Relaxed point defects in CdGeIn2N4 (Pmn21)

Each is one defect in a periodic cell, named by the atoms that it adds and removes. Nearby atoms may have rearranged, and its site needn't be the most stable one. Unless it was free, the lattice is the bulk crystal's, which may come from another functional.

N in place of one Cd atom (Cd7Ge8In16N33, charge -1), loosely relaxed in r2SCAN:
64
Lattice="6.992 5.8776 -5.5826 6.992 -5.8776 -5.5826 -6.992 5.8776 -5.5826" pbc="T T T"
N 6.959 5.132 -14.487
In 8.695 3.955 -13.961
Cd 3.543 6.843 -13.963
In 5.253 3.945 -13.917
N 5.089 3.808 -11.769
N 2 3.921 -11.798
N 8.901 3.948 -11.806
N 1.806 9.87 -11.761
N 3.524 0.713 -11.727
N 10.562 0.85 -11.669
N 3.532 6.553 -11.702
In 5.371 1.663 -11.169
In 1.81 1.881 -11.177
Ge 3.548 4.756 -11.163
Cd 6.978 4.957 -11.165
In 1.813 7.788 -11.172
In 8.766 1.891 -11.114
N 3.438 -1.131 -9.299
N 10.493 -1.147 -9.297
N 3.526 4.733 -9.293
N -0.021 5.068 -9.11
N 1.559 1.892 -9.015
N 5.482 1.881 -9.022
N 8.546 1.92 -8.967
N -1.503 1.956 -9.022
N 1.568 7.763 -9
N 6.989 5.144 -8.895
N -1.475 7.748 -8.906
N 6.999 -0.74 -8.671
In 5.257 -1.871 -8.481
In 1.708 3.972 -8.513
In 8.711 -1.881 -8.38
Cd 3.516 0.935 -8.356
Ge 0.001 1.055 -8.375
In 5.272 3.93 -8.394
Ge 0.079 6.785 -8.446
Cd 3.538 6.816 -8.369
Ge 7.009 1.046 -8.307
In -1.71 4.001 -8.304
In 8.727 3.977 -8.34
N 7.005 -4.702 -6.504
N 0.006 1.162 -6.505
N 0.308 6.389 -6.493
N 6.978 1.254 -6.44
N 4.95 -1.848 -6.299
N -2.221 3.83 -6.289
N 1.735 4.353 -6.325
N 4.895 3.944 -6.247
N 3.412 0.835 -6.066
N 0.42 5.017 -6.129
Cd 6.971 -0.928 -5.78
In 5.278 -3.842 -5.58
Ge 3.438 -1.011 -5.58
In -1.766 1.928 -5.59
In 1.678 2.111 -5.612
Ge -3.586 4.796 -5.59
Ge 3.471 4.95 -5.57
Cd 6.866 4.962 -5.601
In 5.201 1.925 -5.51
N 3.492 -1.154 -3.716
N 1.53 1.951 -3.461
N -1.53 1.929 -3.443
Cd 3.47 0.935 -2.833
Ge -0.001 1.071 -2.793

N in place of one Cd atom (Cd7Ge8In16N33, charge -3), loosely relaxed in r2SCAN:
64
Lattice="6.992 5.8776 -5.5826 6.992 -5.8776 -5.5826 -6.992 5.8776 -5.5826" pbc="T T T"
N 7.013 5.058 -14.467
In 8.76 3.911 -13.945
Cd 3.559 6.826 -13.947
In 5.334 3.875 -13.825
N 7.019 1.765 -12.315
N 3.553 0.694 -11.775
N 1.999 3.889 -11.8
N 9.025 3.947 -11.808
N 1.886 9.879 -11.825
N 10.465 0.618 -11.67
N 5.035 3.932 -11.686
N 3.517 6.565 -11.671
In 1.796 1.839 -11.235
In 5.278 1.833 -11.162
In 8.779 1.872 -11.184
Cd 7.055 4.897 -11.216
In 1.842 7.819 -11.202
Ge 3.485 4.779 -11.108
N 3.519 -1.19 -9.342
N 10.613 -1.135 -9.17
N 3.449 4.649 -9.235
N 1.555 1.784 -9.131
N -1.475 1.896 -9.059
N -1.535 7.778 -9.095
N 1.612 7.777 -9.088
N 5.504 1.861 -9.008
N 8.555 1.876 -9.023
N 0.045 5.155 -8.955
N 7.02 5.097 -8.949
N 7.038 -0.821 -8.5
In 5.286 -1.955 -8.426
In 8.802 -1.942 -8.384
Cd 3.51 0.896 -8.425
Ge 0.035 0.988 -8.398
In 5.276 3.935 -8.394
In 8.757 3.941 -8.394
In -1.661 3.965 -8.395
Cd 3.499 6.734 -8.375
Ge 0.035 6.972 -8.442
Ge 7.034 1.002 -8.317
In 1.68 3.822 -8.262
N 7 -4.736 -6.583
N 0.083 1.103 -6.522
N 7.048 1.218 -6.465
N -2.19 3.742 -6.376
N 5.025 -1.974 -6.249
N 3.533 0.744 -6.15
N 5.091 3.975 -6.241
N 0.743 4.966 -5.933
In 1.862 2.176 -5.793
Cd 7.019 -0.952 -5.692
In 5.22 -4.029 -5.618
Ge 3.536 -1.046 -5.597
In -1.71 1.852 -5.623
In 5.253 1.924 -5.627
Ge -3.501 4.771 -5.639
Cd 6.978 4.957 -5.574
Ge 3.486 4.658 -5.474
N -0.246 5.301 -5.51
N 3.531 -1.174 -3.732
N 1.546 1.924 -3.574
N -1.537 1.862 -3.472
Cd 3.5 0.932 -2.902
Ge 0.032 1.032 -2.867

N in place of one Cd atom (Cd7Ge8In16N33, charge +2, atomic moments summing to 0.7 μB), loosely relaxed in r2SCAN:
64
Lattice="6.992 5.8776 -5.5826 6.992 -5.8776 -5.5826 -6.992 5.8776 -5.5826" pbc="T T T"
N 7.01 5.12 -14.512
In 5.277 3.948 -13.996
In 8.693 3.935 -13.916
N 2.009 3.991 -11.895
N 8.916 3.83 -11.781
N 5.076 3.964 -11.838
N 2.109 9.782 -11.845
N 10.471 0.71 -11.729
N 3.429 0.813 -11.699
N 3.519 6.661 -11.694
In 8.711 1.745 -11.155
In 1.684 2.003 -11.169
Ge 3.517 4.834 -11.181
Cd 7.03 4.923 -11.168
In 5.099 1.983 -11.087
In 1.767 7.768 -11.114
N 3.475 -1.154 -9.272
N 10.526 -1.133 -9.313
N 3.51 4.708 -9.324
N 0.072 5.066 -9.084
N -1.553 1.913 -8.999
N 1.52 1.921 -9.032
N 5.423 1.927 -8.991
N 8.501 1.891 -9.035
N -1.569 7.746 -9.002
N 7.001 5.126 -8.902
N 1.477 7.754 -8.929
N 6.969 -0.742 -8.699
In 8.763 -1.921 -8.474
In -1.661 3.989 -8.527
Ge -0.065 6.794 -8.49
In 5.226 -1.937 -8.377
Cd 10.479 0.928 -8.389
Ge 0 1.04 -8.394
In 8.728 3.944 -8.411
Cd 3.48 6.777 -8.4
Cd 3.447 0.959 -8.342
Ge 6.965 1.106 -8.347
In 1.757 3.96 -8.328
In 5.259 3.99 -8.346
N 6.969 -4.742 -6.502
N 0.009 1.135 -6.522
N 6.991 1.188 -6.486
N -0.206 6.524 -6.474
N -1.526 4.591 -6.333
N 5.007 -1.957 -6.235
N 2.044 3.918 -6.247
N 5.105 3.95 -6.201
N 3.453 0.685 -6.108
N -0.734 5.461 -5.827
Cd 7.006 -0.961 -5.74
In 5.191 -3.999 -5.59
Ge 3.466 -1.11 -5.585
In 1.756 1.948 -5.597
In 5.177 1.884 -5.596
Ge 3.52 4.786 -5.604
Cd 7.03 4.931 -5.614
In -1.691 1.805 -5.541
Ge -3.613 4.972 -5.493
N 3.499 -1.176 -3.713
N -1.549 1.912 -3.436
N 1.521 1.908 -3.448
Cd 3.449 0.916 -2.831
Ge 0.008 1.044 -2.785

N in place of one Cd atom (Cd7Ge8In16N33, charge +4, atomic moments summing to 0.7 μB), loosely relaxed in r2SCAN:
64
Lattice="6.992 5.8776 -5.5826 6.992 -5.8776 -5.5826 -6.992 5.8776 -5.5826" pbc="T T T"
N 7 5.097 -14.499
In 5.249 3.964 -13.961
In 8.686 3.932 -13.891
N 1.98 3.975 -11.864
N 8.908 3.859 -11.768
N 5.05 3.97 -11.819
N 2.01 9.801 -11.829
N 10.45 0.719 -11.725
N 3.478 0.781 -11.715
N 3.492 6.634 -11.698
In 1.683 1.988 -11.188
Ge 3.479 4.821 -11.175
Cd 7.016 4.896 -11.167
In 1.769 7.772 -11.16
In 8.828 1.851 -11.029
In 5.046 2.028 -11.002
N 10.491 -1.141 -9.276
N 3.511 4.719 -9.315
N 3.46 -1.16 -9.243
N -1.55 1.85 -9.045
N 1.526 1.897 -9.041
N 8.5 1.916 -8.953
N 0.038 5.089 -9
N -1.571 7.771 -8.983
N 1.532 7.774 -8.971
N 6.97 -0.721 -8.9
N 5.426 1.925 -8.941
N 6.982 5.142 -8.916
In -1.679 3.91 -8.743
Ge -0.021 6.875 -8.661
In 8.678 -1.872 -8.451
In 5.299 -1.885 -8.405
Cd 10.476 0.931 -8.37
Ge 0.006 1.019 -8.396
In 1.755 3.941 -8.425
In 5.265 3.992 -8.351
In 8.695 3.972 -8.388
Cd 3.483 6.782 -8.384
Cd 3.461 0.959 -8.32
Ge 6.966 1.024 -8.337
N 6.983 -4.789 -6.494
N 0.007 1.132 -6.528
N 6.975 1.197 -6.459
N -0.114 6.608 -6.36
N 2.15 3.844 -6.31
N -1.171 4.51 -6.257
N 4.995 -1.947 -6.219
N 5.016 3.932 -6.21
N -0.598 5.507 -6.208
N 3.441 0.705 -6.088
Cd 6.994 -0.95 -5.785
In 5.208 -4.009 -5.648
Ge 3.458 -1.091 -5.582
In 5.17 1.88 -5.597
Cd 6.953 4.918 -5.581
In -1.702 1.622 -5.471
In 1.725 1.88 -5.538
Ge 3.54 4.845 -5.531
Ge -3.824 5.025 -5.412
N 3.475 -1.158 -3.7
N -1.554 1.923 -3.398
N 1.521 1.928 -3.412
Cd 3.45 0.928 -2.829
Ge 0.007 1.048 -2.773

N in place of one Cd atom (Cd7Ge8In16N33, charge -2, atomic moments summing to 0.7 μB), loosely relaxed in r2SCAN:
64
Lattice="6.992 5.8776 -5.5826 6.992 -5.8776 -5.5826 -6.992 5.8776 -5.5826" pbc="T T T"
N 7.013 5.068 -14.462
Cd 3.553 6.804 -13.963
In 5.324 3.868 -13.857
In 8.754 3.901 -13.938
N 7.021 1.746 -12.309
N 1.993 3.9 -11.79
N 9.023 3.95 -11.803
N 1.888 9.872 -11.831
N 10.466 0.633 -11.692
N 3.547 0.702 -11.75
N 5.037 3.943 -11.721
N 3.524 6.573 -11.686
In 5.282 1.842 -11.167
In 1.798 1.852 -11.222
In 8.771 1.871 -11.181
Cd 7.051 4.901 -11.223
In 1.839 7.813 -11.209
Cd -0.001 10.823 -11.151
Ge 3.494 4.788 -11.124
N 3.51 -1.193 -9.334
N 10.583 -1.164 -9.224
N 3.483 4.667 -9.247
N 1.558 1.816 -9.096
N -1.484 1.888 -9.057
N -1.532 7.764 -9.098
N 1.608 7.77 -9.094
N 5.503 1.864 -9.014
N 8.558 1.873 -9.024
N 7.025 5.103 -8.952
N 0.045 5.14 -8.926
N 7.032 -0.816 -8.54
In 5.284 -1.946 -8.419
In 8.78 -1.938 -8.374
Cd 3.522 0.886 -8.43
Ge 0.03 0.996 -8.39
In 5.297 3.932 -8.402
In 8.757 3.939 -8.4
In -1.68 3.956 -8.384
Cd 3.508 6.756 -8.394
Ge 0.038 6.967 -8.435
Ge 7.033 1 -8.322
In 1.713 3.855 -8.323
N 7.008 -4.746 -6.563
N 0.078 1.129 -6.517
N 7.047 1.2 -6.468
N -2.183 3.755 -6.363
N 5.032 -1.969 -6.239
N 3.535 0.744 -6.157
N 5.106 3.96 -6.25
N 0.686 4.964 -5.933
Cd 7.016 -0.949 -5.67
In 1.858 2.114 -5.736
In 5.229 -4.02 -5.619
Ge 3.536 -1.047 -5.594
In -1.714 1.868 -5.61
In 5.256 1.91 -5.63
Ge -3.508 4.773 -5.631
Ge 3.526 4.684 -5.524
N -0.299 5.27 -5.488
N 3.531 -1.166 -3.729
N -1.527 1.871 -3.459
N 1.556 1.918 -3.536
Cd 3.51 0.924 -2.876
Ge 0.033 1.029 -2.851

N in place of one Ge atom (Cd8Ge7In16N33, charge +1), loosely relaxed in r2SCAN:
64
Lattice="6.992 5.8776 -5.5826 6.992 -5.8776 -5.5826 -6.992 5.8776 -5.5826" pbc="T T T"
N 6.981 5.514 -14.419
In 5.26 4.094 -13.941
In 8.702 4.095 -13.942
N 6.981 1.14 -12.067
N 1.94 3.892 -11.791
N 5.018 3.987 -11.799
N 8.944 3.986 -11.8
N 1.935 9.861 -11.793
N 3.468 0.76 -11.687
N 10.495 0.759 -11.687
N 3.45 6.605 -11.69
In 5.213 1.928 -11.174
In 8.749 1.927 -11.173
Ge 3.455 4.803 -11.15
Cd 6.981 4.971 -11.236
In 1.696 1.852 -11.109
In 1.742 7.811 -11.144
N 3.503 -1.137 -9.295
N 10.459 -1.138 -9.295
N 3.427 4.67 -9.275
N 5.44 1.91 -9.015
N 8.526 1.907 -9.013
N 6.981 5.105 -8.966
N -1.533 7.895 -8.983
N 1.51 7.895 -8.985
N 6.98 -0.776 -8.875
N -1.262 1.767 -8.891
N 1.238 1.771 -8.893
N -0.011 5.181 -8.938
In 5.248 -1.975 -8.383
In 8.714 -1.974 -8.383
Cd 3.493 0.921 -8.38
Cd 10.482 0.923 -8.38
Ge 6.983 1.034 -8.359
N -0.014 1.075 -8.38
In -1.666 3.932 -8.364
In 1.643 3.931 -8.364
In 5.243 3.963 -8.375
In 8.719 3.961 -8.376
Cd 3.475 6.82 -8.407
Ge -0.011 6.975 -8.354
N -0.012 1.147 -6.852
N 6.982 -4.737 -6.564
N 6.981 1.155 -6.49
N 5.03 -1.986 -6.208
N -1.969 3.949 -6.234
N 1.949 3.949 -6.234
N 5.037 3.982 -6.209
N 3.522 0.727 -6.11
In -1.766 1.873 -5.705
In 1.745 1.872 -5.707
Ge 3.514 -1.075 -5.568
Cd 6.981 -0.94 -5.634
In 5.228 1.932 -5.559
Ge -3.5 4.831 -5.583
Ge 3.479 4.829 -5.582
Cd -0.01 4.942 -5.565
Cd 6.981 4.976 -5.582
In 5.275 -4.027 -5.529
N 3.542 -1.208 -3.693
N -1.536 1.871 -3.539
N 1.515 1.872 -3.541
Cd 3.494 0.942 -2.823
Ge -0.01 1.022 -2.849

N in place of one Ge atom (Cd8Ge7In16N33, charge -1), loosely relaxed in r2SCAN:
64
Lattice="6.992 5.8776 -5.5826 6.992 -5.8776 -5.5826 -6.992 5.8776 -5.5826" pbc="T T T"
N 6.985 4.882 -14.529
In 5.278 3.909 -13.981
In 8.689 3.905 -13.978
Cd 3.577 6.788 -13.972
N 6.98 1.161 -12.08
N 1.942 3.93 -11.795
N 5.012 3.958 -11.808
N 8.953 3.956 -11.807
N 1.972 9.823 -11.847
N 3.5 6.62 -11.712
N 3.418 0.789 -11.627
N 10.545 0.791 -11.628
Cd 6.983 5.009 -11.4
In 5.205 1.917 -11.163
In 8.756 1.915 -11.163
Ge 3.483 4.816 -11.161
In 1.763 7.788 -11.153
In 1.653 1.898 -11.074
Cd -0.009 10.754 -11.105
N 3.478 -1.158 -9.276
N 10.486 -1.158 -9.276
N 3.479 4.692 -9.292
N 5.422 1.883 -9.005
N 8.539 1.882 -9.005
N 6.983 5.129 -9.041
N -1.604 7.701 -9.005
N 1.583 7.698 -9.004
N 6.981 -0.768 -8.867
N -1.245 1.936 -8.858
N 1.211 1.934 -8.857
N -0.012 5.158 -8.933
In 5.242 -1.95 -8.38
In 8.721 -1.948 -8.38
Cd 3.391 0.909 -8.389
Ge 6.98 1.035 -8.357
In 5.267 3.954 -8.406
In 8.698 3.953 -8.406
Cd 3.539 6.789 -8.367
Ge -0.012 6.93 -8.376
N -0.012 1.435 -8.31
In -1.71 4.017 -8.342
In 1.688 4.017 -8.344
N -0.011 1.327 -6.88
N 6.982 -4.782 -6.543
N 6.98 1.165 -6.492
N 5.001 3.948 -6.263
N 5.03 -1.946 -6.214
N -1.978 4.035 -6.204
N 1.959 4.038 -6.205
N 3.467 0.742 -6.131
In -1.751 1.952 -5.691
In 1.729 1.958 -5.689
Ge 3.489 -1.061 -5.577
Cd 6.981 -0.922 -5.605
In 5.204 1.911 -5.57
Ge -3.535 4.848 -5.559
Ge 3.516 4.851 -5.559
Cd -0.01 4.956 -5.562
In 5.318 -3.978 -5.491
N 3.494 -1.182 -3.708
N -1.529 1.895 -3.515
N 1.512 1.897 -3.514
Cd 3.434 0.914 -2.783
Ge -0.008 1.024 -2.84

N in place of one Ge atom (Cd8Ge7In16N33, charge -3), loosely relaxed in r2SCAN:
64
Lattice="6.992 5.8776 -5.5826 6.992 -5.8776 -5.5826 -6.992 5.8776 -5.5826" pbc="T T T"
N 6.785 5.431 -14.325
In 5.196 3.974 -13.929
In 8.641 4.198 -13.948
N 6.986 1.154 -12.065
N 1.953 3.946 -11.851
N 3.504 0.716 -11.782
N 4.97 3.941 -11.781
N 8.944 3.998 -11.804
N 1.938 9.857 -11.795
N 10.53 0.769 -11.662
N 3.395 6.63 -11.709
In 5.194 1.893 -11.167
In 8.77 1.935 -11.187
Ge 3.451 4.844 -11.151
Cd 6.937 4.907 -11.186
In 1.805 1.908 -11.066
In 1.713 7.827 -11.11
Cd 0.007 10.899 -11.094
N 3.506 -1.159 -9.315
N 10.432 -1.167 -9.298
N 3.536 4.889 -9.286
N 8.524 1.917 -9.034
N 1.794 2.009 -8.989
N 5.516 1.95 -9.034
N -1.566 7.806 -9.007
N 1.476 7.954 -8.963
N 6.981 -0.751 -8.906
N 7.004 5.111 -8.928
N 0.037 5.19 -8.932
N -1.417 1.636 -8.797
In 8.689 -2.006 -8.425
In 5.252 -1.939 -8.367
Cd 3.586 0.95 -8.406
Cd 10.429 0.909 -8.386
Ge 7.006 1.048 -8.366
In -1.596 3.851 -8.377
In 1.781 3.999 -8.429
In 5.243 3.989 -8.375
In 8.74 3.954 -8.367
Cd 3.471 6.941 -8.36
Ge -0.015 6.971 -8.352
N -0.415 0.836 -8.188
N -0.212 1.002 -6.806
N 7.05 -4.704 -6.545
N 6.974 1.153 -6.496
N 1.958 3.984 -6.262
N 5.033 -1.986 -6.209
N -1.957 3.927 -6.239
N 5.047 3.991 -6.207
N 3.519 0.71 -6.107
In 1.676 1.852 -5.916
Ge 3.52 -1.081 -5.559
Cd 6.995 -0.955 -5.62
In -1.829 1.863 -5.63
In 5.207 1.929 -5.576
Ge -3.486 4.822 -5.601
Ge 3.481 4.829 -5.575
Cd 0.001 4.925 -5.602
In 5.33 -4.02 -5.463
N 3.576 -1.264 -3.693
N 1.498 1.861 -3.647
N -1.519 1.909 -3.488
Cd 3.45 0.9 -2.893
Ge 0.014 1.038 -2.837

N in place of one Ge atom (Cd8Ge7In16N33, charge +2, atomic moments summing to 0.7 μB), loosely relaxed in r2SCAN:
64
Lattice="6.992 5.8776 -5.5826 6.992 -5.8776 -5.5826 -6.992 5.8776 -5.5826" pbc="T T T"
N 6.854 5.488 -14.344
In 5.167 3.937 -13.934
In 8.696 4.074 -13.913
N 6.984 1.141 -12.083
N 1.977 3.968 -11.87
N 3.515 0.736 -11.761
N 5.029 3.98 -11.806
N 8.94 3.98 -11.789
N 1.919 9.871 -11.766
N 10.486 0.749 -11.68
N 3.465 6.65 -11.725
In 1.803 1.923 -11.213
In 5.221 1.905 -11.171
In 8.74 1.92 -11.177
Ge 3.481 4.851 -11.179
Cd 6.979 4.901 -11.162
In 1.731 7.817 -11.138
N 3.478 -1.151 -9.288
N 10.464 -1.132 -9.302
N 3.508 4.819 -9.308
N 1.886 2.096 -9.095
N 5.484 1.943 -9.028
N 8.514 1.928 -9.027
N -1.549 7.819 -9.026
N 1.487 7.891 -8.987
N 6.964 -0.756 -8.893
N 6.991 5.12 -8.925
N -0.018 5.154 -8.939
N -1.281 1.679 -8.84
In 8.688 -1.964 -8.434
Cd 3.597 0.915 -8.381
Cd 10.354 0.888 -8.371
Ge 6.989 1.048 -8.365
In 5.241 3.982 -8.384
In 1.741 4.079 -8.382
Cd 3.477 6.894 -8.382
Ge -0.023 6.952 -8.362
In 5.245 -1.938 -8.348
In -1.675 3.939 -8.321
In 8.714 3.962 -8.348
N -0.488 0.795 -8.174
N -0.169 1.036 -6.852
N 7.027 -4.715 -6.532
N 6.988 1.142 -6.497
N 5.041 -2.001 -6.173
N -1.973 3.944 -6.209
N 1.93 3.951 -6.234
N 5.029 3.973 -6.217
N 3.51 0.696 -6.105
In 1.758 1.866 -5.748
In 5.267 -4.054 -5.553
Cd 7.007 -0.954 -5.637
In -1.811 1.911 -5.596
In 5.227 1.914 -5.597
Ge -3.507 4.841 -5.579
Ge 3.478 4.818 -5.588
Cd -0.021 4.954 -5.572
Cd 6.966 4.979 -5.603
Ge 3.515 -1.099 -5.549
N 3.542 -1.256 -3.683
N 1.506 1.875 -3.577
N -1.529 1.909 -3.472
Cd 3.474 0.899 -2.871
Ge 0 1.037 -2.827

N in place of one In atom (Cd8Ge8In15N33, charge +2), loosely relaxed in r2SCAN:
64
Lattice="6.992 5.8776 -5.5826 6.992 -5.8776 -5.5826 -6.992 5.8776 -5.5826" pbc="T T T"
N 6.992 5.132 -14.459
In 5.284 3.943 -13.954
In 8.744 3.983 -13.945
Cd 3.489 6.809 -13.936
N 6.974 1.188 -12.074
N 1.55 3.252 -11.86
N 5.022 3.911 -11.799
N 8.991 3.931 -11.804
N 1.974 9.824 -11.821
N 3.443 0.739 -11.711
N 10.517 0.753 -11.686
N 3.464 6.612 -11.671
In 8.736 1.896 -11.151
Cd 7.054 4.846 -11.188
In 5.126 1.833 -11.15
In 1.747 7.813 -11.123
Cd 0.12 10.79 -11.088
Ge 3.83 4.983 -10.977
N 3.503 -1.193 -9.315
N 10.534 -1.127 -9.269
N 3.526 4.743 -9.215
N 5.482 1.908 -9.007
N 8.55 1.892 -9.004
N -1.538 7.792 -9.021
N 1.538 7.807 -8.992
N 6.967 -0.749 -8.913
N -1.535 1.911 -8.938
N 0.021 5.149 -8.892
N 7.005 5.077 -8.869
In 8.674 -1.947 -8.836
N 1.544 1.925 -8.76
Cd 3.464 0.939 -8.541
In 5.239 -1.903 -8.378
Ge 7.008 1.047 -8.365
In 1.713 3.943 -8.354
In 8.783 3.938 -8.373
Ge -0.002 6.955 -8.352
Ge 0.022 1.047 -8.304
In 5.289 3.905 -8.305
In -1.722 3.986 -8.347
Cd -3.498 6.802 -8.325
Cd 3.468 6.86 -8.341
N 7.179 -4.542 -6.477
N 7.018 1.134 -6.494
N -0.072 1.04 -6.416
N 7.904 -3.595 -6.316
N 5.044 -1.965 -6.232
N 3.574 0.713 -6.189
N -1.965 3.949 -6.222
N 1.983 3.993 -6.15
N 5.116 4.015 -6.175
In 1.808 1.85 -5.823
Cd -0.049 4.983 -5.662
Ge 3.511 -1.047 -5.58
In 5.227 1.929 -5.581
In -1.765 1.961 -5.587
Ge 3.549 4.842 -5.568
Ge -3.498 4.875 -5.599
Cd 6.797 -0.814 -5.51
In 5.11 -3.922 -5.431
N 3.525 -1.157 -3.724
N 1.566 1.857 -3.59
N -1.54 1.902 -3.41
Ge 0.027 1.009 -3.093

N in place of one In atom (Cd8Ge8In15N33, charge -2), loosely relaxed in r2SCAN:
64
Lattice="6.992 5.8776 -5.5826 6.992 -5.8776 -5.5826 -6.992 5.8776 -5.5826" pbc="T T T"
N 6.994 5.122 -14.472
In 5.246 3.967 -13.953
In 8.725 3.964 -13.943
Cd 3.497 6.82 -13.943
N 6.968 1.184 -12.078
N 1.878 4.142 -11.896
N 8.954 3.941 -11.792
N 4.977 3.958 -11.814
N 1.927 9.843 -11.778
N 10.467 0.767 -11.692
N 1.393 1.805 -11.665
N 3.471 6.662 -11.675
In 5.128 1.895 -11.198
In 8.736 1.897 -11.157
Ge 3.42 4.834 -11.2
In 1.724 7.78 -11.162
Cd 6.962 4.815 -11.141
N 3.509 -1.219 -9.294
N 10.498 -1.117 -9.299
N 3.479 4.757 -9.318
N -1.514 1.912 -8.958
N 5.466 1.943 -9.045
N 8.52 1.908 -9.004
N -1.55 7.808 -9.029
N 1.518 7.793 -9.012
N 6.967 -0.743 -8.928
N -0.039 5.15 -8.914
N 7.005 5.126 -8.832
Cd 3.5 0.918 -8.552
In 8.733 -1.93 -8.399
Ge 6.972 1.048 -8.37
N 1.582 1.9 -8.38
In 1.702 3.974 -8.446
In 5.217 3.968 -8.379
Cd 3.471 6.813 -8.367
Ge -0.026 6.94 -8.359
In 5.269 -1.916 -8.332
In 8.741 3.944 -8.341
In -1.737 3.962 -8.34
Ge -0.017 1.019 -8.247
N 7.374 -4.478 -6.632
N 6.952 1.175 -6.506
N -0.113 0.98 -6.368
N 5.034 -2.007 -6.187
N 3.552 0.68 -6.168
N -1.944 3.865 -6.2
N 1.934 4.047 -6.247
N 5.006 3.975 -6.232
N -3.37 6.489 -6.208
In 1.781 1.904 -5.905
Ge 3.512 -1.083 -5.566
Cd 6.971 -0.958 -5.609
In 5.188 1.911 -5.589
Ge -3.467 4.793 -5.591
Ge 3.466 4.85 -5.581
Cd -0.031 4.953 -5.615
Cd 6.969 4.987 -5.567
In 5.291 -4.078 -5.534
In -1.799 1.871 -5.525
N 3.493 -1.17 -3.697
N 1.586 1.954 -3.674
N -1.52 1.901 -3.366
Ge 0.108 1.082 -3.019
Cd 3.439 0.958 -2.786

N in place of one In atom (Cd8Ge8In15N33, charge +3, atomic moments summing to 0.7 μB), loosely relaxed in r2SCAN:
64
Lattice="6.992 5.8776 -5.5826 6.992 -5.8776 -5.5826 -6.992 5.8776 -5.5826" pbc="T T T"
N 6.99 5.128 -14.454
In 5.275 3.953 -13.958
In 8.731 3.976 -13.932
Cd 3.483 6.809 -13.94
N 6.972 1.175 -12.069
N 0.906 2.269 -11.869
N 1.547 3.238 -11.852
N 5.017 3.927 -11.805
N 8.981 3.934 -11.794
N 1.957 9.83 -11.814
N 10.508 0.749 -11.691
N 3.472 6.629 -11.674
Cd 7.057 4.883 -11.194
In 5.21 1.897 -11.103
In 8.742 1.898 -11.147
In 1.738 7.801 -11.116
Cd 0.088 10.784 -11.082
Ge 3.83 4.999 -10.976
N 3.494 -1.178 -9.294
N 10.52 -1.128 -9.273
N 3.524 4.746 -9.218
N 5.47 1.91 -8.978
N 8.54 1.895 -9.002
N -1.542 7.792 -9.011
N 1.532 7.807 -8.987
N 6.959 -0.747 -8.913
N -1.537 1.911 -8.944
N 1.552 1.906 -8.859
N 0.021 5.144 -8.887
N 6.999 5.087 -8.875
In 8.669 -1.932 -8.795
Cd 3.468 0.944 -8.481
In 5.242 -1.905 -8.366
Ge 7.007 1.043 -8.358
In 1.715 3.925 -8.38
In 8.767 3.938 -8.376
In -1.721 3.98 -8.365
Ge -0.004 6.948 -8.352
Ge 0.028 1.049 -8.334
In 5.285 3.921 -8.298
Cd 3.466 6.859 -8.342
N 7.164 -4.559 -6.476
N 7.014 1.132 -6.49
N -0.05 1.077 -6.444
N 5.033 -1.969 -6.226
N 3.567 0.716 -6.159
N -1.96 3.973 -6.229
N 1.985 3.98 -6.177
N 5.107 4.012 -6.171
N -3.366 6.53 -6.224
In 1.81 1.861 -5.79
Cd -0.018 4.969 -5.66
Ge 3.504 -1.052 -5.574
In 5.231 1.934 -5.578
In -1.753 1.963 -5.6
Ge -3.505 4.785 -5.559
Ge 3.537 4.839 -5.573
Cd 6.78 -0.814 -5.504
In 5.111 -3.935 -5.439
N 3.515 -1.153 -3.713
N 1.55 1.875 -3.568
N -1.546 1.913 -3.426
Ge 0.012 1.017 -3.079
Cd 3.474 0.949 -2.845

N in place of one In atom (Cd8Ge8In15N33, charge +1, atomic moments summing to 0.7 μB), loosely relaxed in r2SCAN:
64
Lattice="6.992 5.8776 -5.5826 6.992 -5.8776 -5.5826 -6.992 5.8776 -5.5826" pbc="T T T"
N 6.981 5.113 -14.521
In 5.261 3.936 -13.978
In 8.721 3.961 -13.958
N 7.003 1.129 -12.088
N 1.719 3.479 -11.944
N 4.997 3.9 -11.817
N 8.934 3.96 -11.802
N 1.969 9.812 -11.818
N 3.494 0.697 -11.708
N 10.542 0.752 -11.703
N 3.409 6.502 -11.692
N 1.125 2.445 -11.432
In 5.169 1.825 -11.182
In 8.761 1.899 -11.181
Cd 0.127 10.931 -11.191
Ge 3.546 4.755 -11.089
Cd 6.986 4.876 -11.103
In 1.742 7.788 -11.149
N 3.488 -1.198 -9.312
N 10.493 -1.143 -9.285
N 3.487 4.69 -9.261
N -1.552 1.903 -8.987
N 5.485 1.938 -9.028
N 8.536 1.912 -9.03
N -1.532 7.779 -9.034
N 1.543 7.779 -9.005
N 6.978 -0.75 -8.926
N -0.015 5.124 -8.933
N 7.008 5.178 -8.762
N 1.517 1.901 -8.732
In 8.692 -1.961 -8.563
Cd 3.501 0.924 -8.544
In 5.242 -1.909 -8.394
Cd 10.463 0.924 -8.378
Ge 7.001 1.047 -8.39
In -1.754 3.965 -8.353
In 1.697 3.982 -8.37
In 8.759 3.957 -8.376
Cd 3.492 6.814 -8.384
Ge -0.003 6.925 -8.37
Ge -0.056 0.995 -8.329
In 5.279 3.951 -8.332
Cd -3.504 6.811 -8.316
N 7.306 -4.288 -6.458
N -0.041 1.049 -6.456
N 7 1.124 -6.515
N 5.009 -1.957 -6.247
N 3.545 0.728 -6.208
N -1.966 3.86 -6.216
N 1.987 3.971 -6.219
N 5.11 4.021 -6.186
In 1.797 1.868 -5.723
Ge 3.486 -1.044 -5.595
Cd 6.831 -0.864 -5.578
In -1.8 1.842 -5.564
In 5.227 1.932 -5.597
Ge -3.483 4.829 -5.603
Ge 3.528 4.832 -5.576
Cd -0.032 4.917 -5.632
In 5.221 -3.947 -5.521
N 3.506 -1.144 -3.734
N 1.607 1.889 -3.591
N -1.517 1.902 -3.398
Ge 0.095 1.138 -2.874
